Relaxed structures: amorphous SiO2/HfO2 with an oxide layer of 75% Ho and 25% Sc

Each slab has the added oxide between SiO2 below and HfO2 above. Learned potentials melted, quenched and relaxed it. DFT then relaxed only its middle, for up to 12 steps.

A slab (Hf24Ho6O108Sc2Si24), relaxed in r2SCAN:
164
Lattice="10.5 0 0 0 10.5 0 0 0 29" pbc="T T F"
O 4.816 9.271 5.411
O 5.303 1.534 5.538
O 2.946 6.941 5.635
O 7.318 10.379 5.623
O 1.127 8.597 5.726
O 5.71 4.229 5.839
Si 5.718 0.02 5.985
O 1.994 0.681 6.055
O 5.503 6.865 6.119
Si 4.252 7.87 6.127
O 0.053 6.23 6.202
O 7.854 5.862 6.337
Si 1.434 7.113 6.32
O 9.991 10.393 6.329
Si 5.011 2.874 6.42
O 3.381 3.003 6.386
O 0.699 2.908 6.495
Si 8.499 0.38 6.635
O 8.59 2.023 6.612
Si 6.28 5.552 6.626
Si 1.025 9.971 6.554
Si 2.096 2.129 6.811
Si 9.253 5.872 7.17
Si 9.8 2.844 7.342
O 5.594 0.103 7.608
O 3.852 8.416 7.594
O 9.397 4.352 7.708
O 1.685 7.072 7.94
O 5.571 2.79 7.964
O 1.512 9.627 8.084
O 8.112 10.235 8.078
O 6.005 5.307 8.227
O 2.183 1.842 8.415
O 9.069 6.907 8.433
Si 2.499 8.381 8.476
O 10.091 1.973 8.679
Si 6.66 10.375 8.79
Si 5.738 3.947 9.103
Si 0.986 2.055 9.563
O 6.33 8.967 9.556
O 4.326 4.188 9.849
O 6.657 0.946 10.011
Si 8.74 6.701 9.993
O 2.952 8.093 9.969
O 0.941 3.59 10.213
O 6.887 3.701 10.2
O 7.124 6.494 10.244
O 9.54 5.439 10.523
O 1.047 0.881 10.686
Si 6.997 8.063 10.694
O 8.677 8.219 10.718
Si 0.396 4.835 11.134
Si 3.994 4.67 11.341
O 1.347 6.138 11.37
Si 2.414 7.529 11.406
O 4.842 0.045 11.643
Si 6.276 0.794 11.589
O 3.691 6.259 11.562
O 1.212 8.718 11.599
Si 6.67 3.758 11.803
O 3.017 3.653 12.024
Si 1.134 10.316 11.959
O 6.144 2.296 12.25
O 5.458 4.805 12.159
O 6.412 8.157 12.171
O 3.564 8.288 12.522
O 7.317 0.114 12.581
O 10.483 4.149 12.621
O 7.898 4.339 12.613
O 2.562 0.183 12.748
Si 3.966 9.876 12.83
Sc 5.203 6.858 12.952
O 10.385 10.483 12.956
Sc 8.75 9.233 13.156
Si 9.1 3.77 13.547
O 9.014 7.465 13.637
Ho 2.035 4.122 13.777
O 8.852 2.256 13.878
O 4.644 10.118 14.28
O 1.59 6.205 14.526
O 1.444 2.368 14.647
Ho 6.918 1.134 14.804
O 3.943 4.701 14.826
O 4.893 7.378 14.799
O 9.202 4.643 14.893
Ho 10.311 0.967 15.106
Ho 10.065 6.63 15.148
O 8.552 9.963 15.073
Ho 3.113 1.1 15.198
O 5.071 2.246 15.297
O 1.495 10.086 15.425
Hf 3.283 6.493 15.477
O 7.649 2.416 16.35
Hf 4.925 3.739 16.564
Ho 5.099 9.008 16.846
O 6.728 0.008 16.932
O 7.002 7.81 16.874
O 3.019 7.922 16.851
O 10.241 8.034 16.851
O 3.037 2.726 16.952
O 10.396 2.753 17.045
O 6.652 4.912 17.019
O 3.364 0.038 17.13
O 3.218 5.299 17.148
O 10.39 5.335 17.132
O 10.189 0.075 17.202
Hf 8.584 3.937 17.215
Hf 8.453 9.215 17.258
Hf 1.479 9.352 17.317
Hf 1.496 3.932 17.622
O 5.205 2.531 18.22
Hf 6.731 6.473 18.51
Hf 6.791 1.291 18.561
Hf 3.405 1.382 18.622
O 5.023 7.765 18.572
Hf 10.232 1.445 18.676
Hf 3.325 6.68 18.715
Hf 10.241 6.727 18.655
O 8.479 2.576 18.809
O 1.486 7.804 18.804
O 8.547 7.801 18.813
O 1.554 0.053 19.01
O 1.541 2.547 19.012
O 8.502 5.264 18.96
O 8.451 10.491 19.012
O 5.066 0.12 19.095
O 1.544 5.265 19.129
O 4.987 5.337 19.117
O 3.274 1.182 20.722
O 6.77 1.179 20.723
O 10.275 1.177 20.728
O 3.276 6.432 20.729
O 6.772 6.428 20.732
O 10.271 6.428 20.732
O 3.269 3.905 20.924
O 6.77 3.904 20.923
O 10.275 3.901 20.923
O 3.27 9.156 20.927
O 6.773 9.151 20.922
O 10.271 9.152 20.919
Hf 1.522 5.016 21.216
Hf 5.021 5.018 21.217
Hf 8.524 5.018 21.214
Hf 1.52 10.268 21.209
Hf 5.023 10.266 21.21
Hf 8.521 10.267 21.209
Hf 3.271 2.429 22.309
Hf 6.77 2.431 22.307
Hf 10.272 2.431 22.31
Hf 3.271 7.682 22.314
Hf 6.773 7.68 22.314
Hf 10.272 7.684 22.311
O 1.529 1.136 22.682
O 5.023 1.136 22.681
O 8.515 1.139 22.679
O 1.52 3.576 22.742
O 5.017 3.576 22.738
O 8.523 3.578 22.734
O 1.528 6.388 22.686
O 5.022 6.385 22.691
O 8.524 6.388 22.687
O 1.517 8.829 22.736
O 5.023 8.826 22.735
O 8.523 8.829 22.735

A slab (Hf24Ho6O108Sc2Si24), relaxed in r2SCAN:
164
Lattice="10.5 0 0 0 10.5 0 0 0 29" pbc="T T F"
O 3.835 1.949 5.253
O 5.42 7.312 5.252
O 4.566 9.791 5.335
O 7.179 9.641 5.413
O 4.214 4.76 5.5
O 2.009 0.063 5.687
O 0.617 8.298 5.744
O 9.753 10.49 5.745
O 2.869 7.014 5.791
Si 5.799 8.831 5.818
Si 3.579 0.453 5.896
O 0.619 5.64 5.879
Si 4.319 6.324 5.995
O 7.817 1.751 6.102
Si 3.627 3.347 6.099
Si 8.202 0.136 6.225
Si 0.658 9.84 6.241
O 2.006 3.444 6.277
Si 1.352 7.005 6.339
O 9.778 3.491 6.387
Si 0.667 4.243 6.709
Si 8.435 2.931 7.087
O 5.976 8.555 7.411
O 3.978 0.544 7.474
O 4.425 3.103 7.495
O 7.401 4.099 7.61
O 4.625 6.351 7.598
O 8.092 10.269 7.82
O 0.725 9.852 7.85
O 1.272 7.04 7.973
Si 4.677 1.736 8.333
O 0.771 4.534 8.308
Si 5.634 7.336 8.424
O 8.822 2.155 8.454
O 6.238 1.427 8.657
Si 7.788 0.97 8.868
O 6.863 6.361 8.874
Si 6.901 4.744 9.031
Si 1.584 5.782 9.085
O 2.944 4.88 9.38
O 5.421 4.34 9.467
Si 0.837 9.957 9.454
O 4.675 7.911 9.601
O 2.435 9.658 9.69
O 4.08 2.164 9.835
O 0.367 0.958 9.967
Si 4.044 4.07 10.221
O 7.797 4.164 10.236
O 8.241 0.479 10.32
O 10.324 8.952 10.254
Si 3.771 9.024 10.361
O 1.432 6.528 10.519
O 4.87 10.258 10.501
Si 9.618 1.047 11.056
Si 4.898 1.279 11.097
O 6.315 2.091 11.365
Si 7.618 3.181 11.522
O 9.074 2.459 11.635
O 3.192 8.331 11.733
O 4.076 3.93 11.76
Si 9.976 8.985 11.897
Si 1.915 7.163 12.007
O 10.119 0.083 12.241
O 4.038 1.193 12.405
O 8.499 8.611 12.426
O 0.665 8.089 12.508
O 7.224 4.049 12.8
O 2.377 6.151 13.097
Ho 4.892 2.896 13.616
O 6.005 8.866 13.647
Si 7.637 9.059 13.819
Ho 3.951 9.79 13.777
O 8.023 0.011 14.365
Si 7.355 4.326 14.46
O 1.949 10.496 14.591
O 6.258 5.459 14.819
O 8 7.919 14.941
O 4.325 1.101 14.969
O 6.569 3.016 15.022
O 3.7 3.854 15.007
O 8.841 4.478 14.965
O 3.431 8.168 15.141
Ho 2.481 5.93 15.326
Ho 2.002 2.235 15.353
O 0.737 7.353 15.528
Ho 5.783 7.477 15.601
O 1.191 4.251 15.735
O 10.342 2.004 15.793
Hf 1.625 9.122 15.919
Ho 8.735 0.687 16.288
Sc 9.442 7.648 16.339
Hf 9.956 3.853 16.544
Sc 5.3 4.133 16.458
O 10.202 9.555 16.467
O 5.684 9.5 16.594
O 4.382 5.972 16.799
Hf 4.55 0.664 16.925
O 2.972 2.055 17.255
O 5.755 2.158 17.332
O 9.527 5.821 17.373
O 7.11 7.347 17.436
O 2.764 9.83 17.468
O 6.768 4.682 17.684
O 8.577 2.764 17.827
O 2.005 6.284 17.764
O 8.04 10.023 18.12
O 0.639 3.164 18.364
Hf 6.316 8.956 18.503
Hf 7.975 5.951 18.714
Hf 3.705 6.052 18.717
O 4.363 3.961 18.784
O 4.963 0.014 18.912
O 10.026 7.918 18.869
Hf 2.475 2.856 19.009
O 4.583 7.884 19.01
Hf 6.339 2.978 19.08
Hf 0.633 6.277 19.294
Hf 3.219 9.599 19.388
O 10.121 0.85 19.515
Hf 9.474 2.716 19.608
Hf 9.265 9.612 19.609
O 9.698 4.92 19.682
O 2.481 1.03 19.861
O 7.501 1.535 19.899
O 2.203 4.825 19.856
O 2.113 7.94 19.877
O 7.588 8.072 19.884
O 7.302 4.474 19.97
O 0.682 2.824 21.502
O 5.927 2.84 21.501
O 0.686 6.327 21.503
O 5.931 6.33 21.501
O 0.679 9.833 21.497
O 5.929 9.828 21.494
O 3.206 2.834 21.701
O 8.456 2.834 21.696
O 3.209 6.331 21.697
O 8.461 6.328 21.69
O 3.206 9.833 21.689
O 8.453 9.829 21.7
Hf 2.091 1.082 21.983
Hf 7.343 1.082 21.983
Hf 2.093 4.582 21.988
Hf 7.34 4.582 21.986
Hf 2.093 8.083 21.981
Hf 7.342 8.077 21.982
Hf 4.677 2.834 23.087
Hf 9.927 2.829 23.084
Hf 4.678 6.333 23.086
Hf 9.926 6.328 23.084
Hf 4.677 9.832 23.077
Hf 9.929 9.829 23.082
O 5.969 1.084 23.449
O 0.72 1.077 23.456
O 3.53 1.081 23.508
O 8.78 1.083 23.51
O 0.72 4.578 23.458
O 3.529 4.585 23.518
O 5.971 4.585 23.461
O 8.779 4.582 23.512
O 0.72 8.084 23.45
O 3.53 8.086 23.508
O 5.971 8.082 23.453
O 8.78 8.075 23.51

A slab (Hf24Ho6O108Sc2Si24), relaxed in r2SCAN:
164
Lattice="10.5 0 0 0 10.5 0 0 0 29" pbc="T T F"
O 3.696 0.195 5.211
O 1.957 2.213 5.249
O 0.95 10.071 5.298
O 6.264 9.827 5.411
O 7.103 7.134 5.584
O 8.821 9.131 5.594
Si 2.177 0.62 5.671
O 6.562 4.452 5.679
O 9.173 5.46 5.675
O 1.336 4.87 5.765
O 0.394 7.495 5.926
O 3.919 3.954 6.023
Si 7.304 8.705 6.039
Si 5.102 0.3 6.067
Si 2.313 3.588 6.115
Si 7.601 5.665 6.121
Si 10.387 9.056 6.082
O 5.554 1.892 6.187
Si 0.138 5.901 6.276
Si 5.445 3.518 6.481
O 2.238 0.575 7.279
O 10.259 9.547 7.625
O 4.855 10.169 7.552
O 2.057 3.175 7.662
O 7.612 5.646 7.744
O 6.982 8.707 7.653
O 0.058 5.784 7.89
O 5.776 3.847 8.071
Si 1.889 1.726 8.347
Si 5.565 8.991 8.417
O 4.657 7.613 8.457
O 0.335 1.472 8.743
Si 6.919 4.729 8.875
Si 10.296 10.442 8.953
O 2.717 5.788 9.161
Si 1.008 5.716 9.287
O 8.738 0.24 9.428
O 2.842 1.747 9.624
Si 4.246 6.452 9.589
O 5.751 5.575 9.732
O 7.967 4.007 9.85
O 0.339 4.264 9.898
O 5.963 9.389 9.946
O 0.526 9.741 10.163
O 0.495 6.825 10.296
Si 9.467 3.865 10.623
Si 8.57 0.879 10.891
O 6.912 1.168 11.01
Si 3.483 1.827 11.085
O 9.296 2.32 11.102
O 4.179 7.048 11.064
O 4.341 0.457 11.247
Si 5.818 10.41 11.179
O 4.477 3.049 11.351
Ho 10.224 8.339 11.503
O 9.188 4.749 11.947
O 8.205 7.354 11.913
Ho 6.402 3.306 12.044
O 8.922 10.383 12.101
O 2.329 1.687 12.215
Ho 5.627 7.394 12.538
Si 8.298 5.927 12.637
O 6.127 9.673 12.601
O 6.758 5.392 12.72
O 0.823 7.778 13.338
O 3.537 8.573 13.406
O 6.779 2.063 13.702
O 2.919 6.07 13.708
Sc 7.741 0.117 13.792
Si 2.367 1.97 13.799
Si 2.352 7.598 13.925
O 3.124 3.389 13.971
O 8.995 6.136 14.092
O 0.832 2.135 14.287
Si 3.445 4.822 14.598
O 3.14 0.8 14.676
O 5.712 7.964 14.697
O 8.553 8.969 14.763
Hf 4.578 9.753 14.765
O 0.505 10.098 14.855
O 5.015 4.935 14.996
O 8.926 1.266 15.087
Si 0.005 1.111 15.235
Hf 10.347 8.111 15.299
O 6.389 10.401 15.441
O 1.991 7.973 15.48
Si 9.145 5.593 15.643
Ho 7.229 2.454 15.804
O 8.518 4.175 15.879
O 0.251 5.881 15.875
O 2.84 4.922 16.101
Hf 7.074 8.359 16.071
O 8.633 6.998 16.38
Sc 1.93 10.085 16.455
O 3.916 9.384 16.557
O 0.561 1.255 16.753
Hf 4.847 5.193 17.031
O 6.165 3.719 17.241
O 6.103 6.785 17.183
O 0.312 8.901 17.163
Hf 1.462 5.428 17.521
O 7.135 9.001 18.033
O 7.425 1.669 18.118
O 0.262 3.925 18.103
O 3.364 6.375 18.18
O 2.487 0.282 18.345
O 3.586 3.663 18.333
O 0.071 6.571 18.499
Ho 3.763 8.86 18.781
Ho 0.094 1.687 18.867
O 8.173 5.287 19.049
Hf 6.998 3.578 19.063
Hf 6.955 6.968 19.088
Hf 10.435 8.549 19.088
O 5.09 0.145 19.235
Hf 7.2 0.094 19.238
Hf 3.629 1.702 19.248
O 5.633 5.268 19.257
O 9.327 10.377 19.256
Hf 10.094 4.942 19.713
O 1.672 5.146 19.791
Hf 3.603 5.117 19.783
O 1.794 8.369 19.818
O 1.866 2.385 19.93
O 5.372 2.707 19.928
O 8.958 3.014 19.867
O 8.696 7.821 19.881
O 5.358 7.885 19.89
O 0.064 1.266 21.467
O 3.561 1.266 21.466
O 7.066 1.267 21.466
O 0.066 6.515 21.465
O 3.569 6.517 21.466
O 7.07 6.516 21.463
O 0.069 3.794 21.665
O 3.57 3.794 21.666
O 7.071 3.795 21.663
O 0.069 9.044 21.661
O 3.568 9.045 21.661
O 7.067 9.044 21.658
Hf 1.819 7.933 21.948
Hf 5.318 7.933 21.946
Hf 8.818 7.932 21.945
Hf 1.818 2.682 21.952
Hf 5.321 2.684 21.951
Hf 8.819 2.682 21.952
Hf 7.067 0.017 23.05
Hf 0.066 0.019 23.051
Hf 3.567 0.02 23.051
Hf 0.069 5.268 23.052
Hf 3.57 5.268 23.053
Hf 7.071 5.271 23.051
O 1.815 1.314 23.425
O 5.315 1.315 23.423
O 8.816 1.315 23.427
O 1.819 6.563 23.421
O 5.321 6.565 23.42
O 8.818 6.567 23.424
O 1.818 4.122 23.48
O 5.322 4.124 23.477
O 8.819 4.125 23.477
O 1.817 9.373 23.473
O 5.318 9.373 23.474
O 8.816 9.374 23.47

A slab (Hf24Ho6O108Sc2Si24), relaxed in r2SCAN:
164
Lattice="10.5 0 0 0 10.5 0 0 0 29" pbc="T T F"
O 8.274 3.358 5.143
O 6.327 1.685 5.224
O 5.627 4.313 5.458
O 10.084 5.055 5.552
O 4.597 10.316 5.584
O 1.891 0.118 5.683
Si 6.782 3.162 5.715
O 0.167 2.249 5.857
Si 9.652 3.538 5.999
O 1.067 7.062 6.005
O 9.02 7.674 6.024
O 9.786 10.264 5.984
O 7.184 9.766 6.086
Si 5.993 0.391 6.152
O 3.271 8.268 6.224
O 3.303 5.57 6.299
Si 3.222 9.884 6.304
Si 0.534 0.724 6.386
Si 10.114 6.482 6.362
Si 8.67 9.215 6.515
Si 4.653 4.762 6.724
Si 2.508 6.942 6.716
O 6.888 3.154 7.343
O 4.352 3.371 7.56
O 9.363 3.619 7.582
O 5.704 0.952 7.676
O 5.41 5.811 7.69
O 3.261 10.345 7.856
O 0.81 0.624 8.016
O 9.987 6.098 7.954
Si 5.638 2.513 8.149
O 8.748 9.251 8.136
O 2.224 7.022 8.309
Si 9.175 4.836 8.621
O 6.569 7.898 8.634
Si 2.168 0.381 8.906
O 7.698 5.417 8.885
Si 6.348 6.304 8.89
Si 7.611 9 9.299
Si 1.742 7.886 9.603
O 5.876 2.428 9.728
O 0.143 8.044 9.699
O 2.185 9.444 9.781
O 6.953 10.378 9.871
O 2.391 1.541 9.967
O 9.819 4.298 9.992
O 5.676 6.122 10.341
O 8.388 1.999 10.413
Si 6.874 1.372 10.572
O 8.298 8.252 10.593
O 2.132 6.907 10.867
Si 9.414 3.093 11.021
Si 9.85 8.529 11.026
O 0.3 2.318 11.446
Si 1.913 2.015 11.458
O 10.072 9.983 11.593
O 2.921 3.119 11.936
Si 5.527 6.513 11.887
O 6.257 1.46 12.035
O 10.355 7.321 12.127
O 4.596 7.852 12.055
O 8.773 3.811 12.279
Si 1.403 6.69 12.29
O 1.911 0.792 12.599
O 4.917 5.247 12.723
O 1.042 5.171 12.776
O 6.893 6.681 12.79
Ho 4.807 2.865 12.868
Ho 8.87 5.723 13.051
Ho 10.209 0.591 13.404
O 2.34 7.42 13.392
Si 3.791 8.162 13.442
O 3.579 9.703 13.839
Si 2.688 0.553 14.065
O 9.792 9.19 14.199
Si 0.885 4.419 14.291
O 3.669 1.743 14.461
O 0.238 2.918 14.458
O 7.62 4.738 14.568
Hf 5.934 5.65 14.563
O 4.816 7.607 14.598
O 5.138 3.812 14.778
O 10.131 5.333 14.865
O 1.391 0.356 15.019
O 2.267 4.54 15.119
O 8.111 1.713 15.393
O 7.664 9.641 15.713
Ho 8.959 3.59 15.772
Hf 9.373 8.268 15.818
Sc 6.107 8.594 15.837
O 7.483 7.079 15.88
O 0.61 7.366 16.139
Hf 3.797 3.924 16.201
O 4.936 5.699 16.398
Hf 8.004 0.641 17.013
Ho 0.999 0.855 17.157
O 9.726 9.878 17.16
O 2.717 2.497 17.387
O 5.989 0.214 17.54
O 5.368 2.974 17.454
O 9.561 2.126 17.57
O 2.898 10.419 17.611
O 5.878 8.017 17.739
Hf 0.973 6.617 17.846
O 2.674 7.815 17.819
O 2.87 5.246 17.879
Sc 7.526 6.503 18.042
O 9.398 7.356 17.966
Hf 4.327 1.223 18.099
O 8.015 4.512 18.071
Hf 4.309 6.646 18.097
O 0.339 4.766 18.514
O 5.774 5.569 19.025
O 7.965 10.222 19.101
Hf 9.518 3.365 19.161
Ho 2.288 3.676 19.227
Hf 6.161 3.666 19.171
Hf 9.611 9.017 19.207
O 0.813 10.161 19.202
Hf 2.602 9.216 19.287
Hf 6.162 9.298 19.341
O 4.398 10.366 19.633
O 4.341 2.606 19.719
O 0.844 7.656 19.684
O 7.647 7.744 19.75
O 0.693 2.403 19.773
O 7.718 2.522 19.761
O 4.294 7.791 19.806
O 2.53 3.686 21.403
O 6.032 3.69 21.404
O 9.523 3.69 21.405
O 2.53 8.935 21.398
O 6.031 8.938 21.4
O 9.522 8.939 21.399
O 2.533 1.16 21.594
O 6.035 1.162 21.599
O 9.533 1.163 21.597
O 2.533 6.409 21.596
O 6.033 6.411 21.6
O 9.532 6.412 21.597
Hf 0.783 2.275 21.885
Hf 4.284 2.275 21.885
Hf 7.783 2.28 21.888
Hf 0.783 7.523 21.881
Hf 4.285 7.524 21.882
Hf 7.782 7.529 21.885
Hf 2.533 4.938 22.986
Hf 6.034 4.939 22.989
Hf 9.531 4.94 22.988
Hf 2.533 10.188 22.981
Hf 6.034 10.189 22.985
Hf 9.532 10.19 22.983
O 0.784 0.835 23.41
O 4.282 0.834 23.411
O 7.784 0.837 23.412
O 0.782 3.644 23.356
O 4.283 3.644 23.359
O 7.781 3.646 23.367
O 0.784 6.086 23.411
O 4.282 6.086 23.413
O 7.784 6.088 23.414
O 0.78 8.894 23.351
O 4.282 8.893 23.354
O 7.781 8.895 23.361

A slab (Hf24Ho6O108Sc2Si24), relaxed in r2SCAN:
164
Lattice="10.5 0 0 0 10.5 0 0 0 29" pbc="T T F"
O 10.432 10.447 5.105
O 2.629 0.649 5.206
O 0.204 5.222 5.203
O 7.85 9.579 5.228
O 2.8 4.302 5.323
O 0.784 2.546 5.383
O 5.471 4.987 5.435
O 8.093 5.905 5.394
O 6.049 7.687 5.588
O 9.876 7.841 5.557
O 5.212 10.276 5.602
Si 1.084 0.961 5.687
Si 1.238 4.073 5.784
Si 9.383 9.387 5.798
O 4.524 2.376 5.918
Si 6.55 6.152 5.901
Si 9.622 6.257 5.904
Si 4.257 4.004 6.018
Si 6.425 9.243 5.986
Si 4.026 0.804 6.074
O 1.032 0.646 7.274
O 1.184 4.244 7.396
O 9.28 9.691 7.403
O 6.723 6.075 7.496
O 9.85 6.064 7.522
O 3.598 0.367 7.608
O 4.113 4.438 7.575
O 6.734 9.429 7.588
Si 2.177 0.593 8.397
O 7.815 1.216 8.442
Si 0.467 5.274 8.416
Si 8.024 10.09 8.352
O 5.628 2.714 8.722
Si 4.79 4.02 8.972
Si 6.256 6.54 9.001
O 1.5 6.331 9.064
O 5.086 7.662 9.067
O 2.297 1.921 9.294
O 1.219 10.118 9.39
Si 6.837 1.964 9.528
O 10.291 4.377 9.538
O 5.71 5.152 9.608
O 8.812 9.668 9.737
O 7.333 7.06 10.117
O 3.815 3.646 10.216
O 2.795 8.241 10.191
Si 10.395 9.642 10.225
Si 1.592 7.194 10.43
O 7.643 2.989 10.534
Si 4.345 7.926 10.514
O 6.159 0.986 10.592
Si 2.928 2.333 10.71
O 0.226 8.096 10.685
Sc 9.259 4.033 11.055
O 4.923 9.233 11.31
O 3.419 0.951 11.417
O 4.451 6.675 11.456
O 10.35 10.481 11.607
O 9.036 5.926 11.664
Si 7.766 6.921 11.683
O 2.151 3.202 11.811
O 1.677 6.319 11.777
O 10.081 2.563 12.119
Sc 6.462 2.011 12.265
Ho 3.805 4.862 12.258
Si 4.148 10.274 12.276
O 8.237 8.209 12.541
Si 9.739 1.059 12.621
O 5.345 3.45 12.594
O 6.691 6.136 12.66
O 8.175 0.869 13.017
Ho 10.454 6.929 13.03
O 3.18 9.363 13.248
O 5.263 0.442 13.288
Hf 1.232 3.038 13.596
O 10.421 4.762 13.642
O 0.206 1.119 13.94
Ho 7.092 9.575 13.939
O 2.467 4.774 14.155
Si 6.265 6.121 14.193
O 2.857 1.962 14.261
O 4.715 5.677 14.347
O 0.934 8.636 14.455
Si 2.541 8.799 14.662
O 6.483 7.532 15.003
O 9.505 6.783 15.11
O 7.05 5.147 15.217
Si 3.296 5.68 15.199
O 2.942 7.271 15.174
Hf 4.135 1.056 15.367
O 8.608 3.17 15.375
O 8.527 10.031 15.531
O 0.705 3.208 15.56
Hf 9.762 4.825 15.552
O 5.859 10.192 15.735
Ho 9.75 1.4 15.849
O 5.61 2.41 15.756
O 3.025 9.808 15.833
Ho 10.079 8.51 16.188
Hf 6.969 3.453 16.541
O 3.259 5.025 16.712
Hf 6.882 6.66 16.912
O 3.266 1.898 17.105
Hf 7.092 10.343 17.216
Hf 1.814 3.41 17.256
O 0.416 4.947 17.324
O 8.422 5.311 17.259
O 7.942 1.718 17.413
O 7.808 8.417 17.511
O 0.363 1.942 17.64
O 5.989 4.868 17.639
O 9.913 10.11 17.842
O 5.26 7.224 17.919
O 10.341 7.412 18.135
O 5.327 0.198 18.359
Hf 4.367 5.435 18.793
Ho 3.954 8.762 18.756
Hf 3.961 1.54 18.947
Hf 9.671 5.373 18.859
Hf 9.526 1.57 18.973
O 2.896 6.886 19.133
Hf 9.229 8.668 19.136
O 2.589 0.015 19.243
O 1.743 3.395 19.23
O 4.298 3.475 19.212
O 9.153 3.445 19.277
O 8.011 10.496 19.373
O 8.265 6.883 19.565
O 5.591 8.834 20.526
O 5.562 5.664 20.606
O 0.339 1.415 20.723
O 0.405 5.447 20.659
O 0.367 8.677 20.707
O 2.989 8.712 20.843
O 5.801 1.747 20.9
O 3.067 5.25 20.902
O 3.007 1.594 20.988
Hf 2.167 3.458 21.13
Hf 1.96 6.913 21.148
Hf 6.993 10.407 21.136
O 8.262 4.951 21.192
Hf 1.878 10.409 21.212
Hf 7.203 6.777 21.319
O 8.238 8.803 21.363
O 8.312 1.319 21.788
Hf 7.114 3.256 22.278
Hf 4.477 8.685 22.257
Hf 9.84 5.136 22.376
Hf 4.596 5.386 22.411
Hf 9.899 8.478 22.414
Hf 4.529 1.499 22.51
Hf 10.073 1.799 22.509
O 3.753 3.463 22.58
O 0.837 3.462 22.655
O 0.646 6.888 22.718
O 3.333 7.003 22.746
O 5.825 7.215 22.693
O 5.772 10.222 22.706
O 8.706 6.829 22.837
O 3.222 10.346 22.819
O 0.245 10.373 22.862
O 8.924 3.408 23.218
O 6.285 4.742 23.197
O 6.054 2.189 23.517

A slab (Hf24Ho6O108Sc2Si24), relaxed in r2SCAN:
164
Lattice="10.5 0 0 0 10.5 0 0 0 29" pbc="T T F"
O 8.019 7.15 5.148
O 6.321 9.27 5.253
O 5.318 6.712 5.399
O 4.869 4.063 5.54
O 8.17 0.663 5.603
Si 6.573 7.713 5.726
O 5.598 1.404 5.775
O 0.346 6.641 5.795
Si 6.651 0.181 6.04
O 3.066 2.214 5.953
O 2.818 5.676 6.046
Si 4.449 5.534 6.14
O 0.367 1.914 6.191
Si 9.285 6.987 6.186
Si 4.62 2.615 6.273
O 8.524 3.012 6.372
Si 9.27 1.555 6.468
O 1.88 10.378 6.518
Si 1.857 1.486 6.75
Si 1.638 6.504 6.797
O 9.398 8.479 6.839
O 8.886 5.684 7.069
O 2.342 7.92 7.117
O 6.735 7.722 7.346
Si 8.494 4.187 7.485
O 6.513 10.289 7.638
O 4.791 5.529 7.735
O 9.37 0.597 7.791
Si 1.972 9.331 7.751
O 4.869 2.918 7.874
Si 9.541 9.507 8.095
O 7.057 4.287 8.185
O 2.27 1.735 8.338
O 1.124 5.967 8.263
O 9.59 3.572 8.513
Si 5.484 4.293 8.53
Si 6.81 8.898 8.455
O 0.569 9.319 8.588
O 3.149 9.835 8.743
O 8.336 9.043 9.109
Si 2.969 0.795 9.434
O 5.738 8.581 9.574
Si 1.048 5.912 9.896
Si 9.481 3.831 10.14
O 5.205 4.362 10.086
O 4.273 1.361 10.208
O 10.105 5.335 10.318
O 1.197 7.428 10.52
O 1.836 0.604 10.582
O 2.093 5.026 10.795
O 10.436 2.731 10.901
O 8.06 3.786 10.857
Si 5.748 8.109 11.123
O 6.624 6.772 11.375
O 4.154 7.792 11.448
Sc 6.477 4.792 11.499
Si 4.335 1.845 11.769
O 8.995 0.649 11.94
O 3.179 2.972 12.041
O 6.364 9.313 11.986
Si 2.075 0.317 12.122
Si 1.085 7.878 12.053
Si 10.047 1.819 12.172
Si 2.635 4.467 12.229
O 5.752 2.297 12.321
O 1.488 9.374 12.452
O 3.589 0.587 12.605
O 3.976 5.355 12.623
Ho 8.308 9.169 12.604
O 10.147 7.554 12.712
Si 3.806 6.971 12.785
O 0.994 1.285 12.892
O 2.152 7.082 13.048
O 9.594 2.671 13.488
O 1.588 4.471 13.531
O 7.167 4.617 13.458
Ho 7.445 2.19 13.628
O 4.665 7.541 13.974
O 7.661 7.394 14.353
O 8.112 10.326 14.45
Ho 0.274 6.374 14.477
Si 7.6 5.726 14.562
Ho 0.999 2.6 14.702
O 9.093 5.341 15.042
O 10.439 8.362 15.502
O 6.432 2.478 15.551
O 6.311 5.569 15.655
Sc 5.311 7.502 15.741
Hf 8.309 8.818 15.824
O 2.288 1.082 15.925
O 6.24 9.185 16.138
Ho 1.738 9.241 16.249
O 3.267 7.55 16.276
O 10.249 2.442 16.359
Ho 6.163 0.756 16.926
Hf 6.098 3.954 16.889
O 8.049 7.357 17.144
O 8.333 10.285 17.448
O 4.548 2.469 17.574
O 1.236 5.256 17.61
O 4.212 10.286 17.673
Hf 2.856 1.28 17.832
Hf 9.549 1.525 17.847
O 4.453 5.077 17.753
O 0.835 0.196 17.858
O 7.631 4.801 17.882
O 7.601 2.211 17.971
Hf 2.812 6.537 17.957
O 1.449 8.12 18.135
Hf 7.965 6.692 18.953
O 2.359 2.871 19.078
O 9.813 2.963 19.229
O 3.898 7.629 19.168
Hf 0.787 4.376 19.302
O 6.571 8.25 19.255
Hf 4.161 3.889 19.379
Hf 0.697 9.402 19.431
Hf 4.612 9.352 19.447
Hf 7.92 9.704 19.422
Hf 7.765 3.697 19.535
O 9.398 8.269 19.465
O 5.913 3.082 19.683
O 6.196 0.243 19.819
O 9.557 5.492 19.842
O 2.695 10.474 19.781
O 9.656 0.336 19.856
O 2.629 5.376 19.866
O 6.538 5.577 19.958
O 0.932 4.309 21.528
O 4.427 4.311 21.53
O 7.937 4.313 21.53
O 0.927 9.56 21.523
O 4.437 9.562 21.524
O 7.932 9.563 21.523
O 0.936 1.589 21.711
O 4.43 1.589 21.716
O 7.933 1.588 21.716
O 0.933 6.835 21.721
O 4.432 6.837 21.718
O 7.93 6.838 21.719
Hf 2.682 0.471 22.002
Hf 6.182 0.472 22.004
Hf 9.684 0.469 22.003
Hf 2.682 5.718 22.013
Hf 6.181 5.721 22.01
Hf 9.681 5.719 22.013
Hf 0.935 3.053 23.109
Hf 4.431 3.054 23.111
Hf 7.935 3.054 23.109
Hf 0.932 8.304 23.107
Hf 4.433 8.306 23.107
Hf 7.932 8.309 23.108
O 2.682 1.901 23.536
O 6.182 1.907 23.532
O 9.686 1.904 23.529
O 2.678 4.345 23.487
O 6.182 4.348 23.481
O 9.687 4.347 23.487
O 2.684 7.155 23.539
O 6.181 7.158 23.536
O 9.68 7.157 23.536
O 2.68 9.595 23.47
O 6.184 9.601 23.479
O 9.681 9.599 23.478
